Relaxed crystal structures

CaVSi2O6 (C2/c), relaxed in r2SCAN+U+rVV10:
{"group": "C2/c", "cell": {"a": 9.896, "b": 8.962, "c": 5.211, "beta": 104.59}, "sites": [["Ca", "4e", 0, 0.1991, 0.25], ["V", "4e", 0, 0.5874, 0.25], ["Si", "8f", 0.2108, 0.0939, 0.7679], ["O", "8f", 0.1218, 0.4077, 0.1514], ["O", "8f", 0.1368, 0.2484, 0.6733], ["O", "8f", 0.1488, 0.0219, 0.0105]]}

Y3VO6 (R-3), relaxed in r2SCAN+U+rVV10:
{"group": "R-3", "cell": {"a": 9.366, "c": 10.656}, "sites": [["Y", "18f", 0.0427, 0.268, 0.2014], ["V", "3a", 0, 0, 0], ["V", "3b", 0, 0, 0.5], ["O", "18f", 0.0279, 0.1849, 0.8851], ["O", "18f", 0.0278, 0.2035, 0.4025]]}

Y3VO6 (Ia-3), relaxed in r2SCAN+U+rVV10:
{"group": "Ia-3", "cell": {"a": 10.295}, "sites": [["V", "8b", 0.25, 0.25, 0.25], ["Y", "24d", 0.963, 0, 0.25], ["O", "48e", 0.3835, 0.1614, 0.3763]]}

SrCa3V4O12 (Pm), relaxed in r2SCAN+U+rVV10:
{"group": "Pm", "cell": {"a": 5.299, "b": 7.718, "c": 5.321, "beta": 90.1}, "sites": [["Sr", "1a", 0.0017, 0, -0.0003], ["Ca", "1a", 0.4906, 0, 0.5033], ["Ca", "1b", 0.0501, 0.5, 0.0058], ["Ca", "1b", 0.545, 0.5, 0.5041], ["V", "2c", 0.0187, 0.2524, 0.5052], ["V", "2c", 0.5203, 0.253, 0.0033], ["O", "1a", 0.0408, 0, 0.4633], ["O", "1a", 0.5139, 0, 0.0618], ["O", "1b", 0.5186, 0.5, 0.9426], ["O", "1b", 0.9985, 0.5, 0.5621], ["O", "2c", 0.2438, 0.2346, 0.7914], ["O", "2c", 0.2949, 0.2841, 0.2933], ["O", "2c", 0.7369, 0.2193, 0.7026], ["O", "2c", 0.7977, 0.279, 0.2062]]}
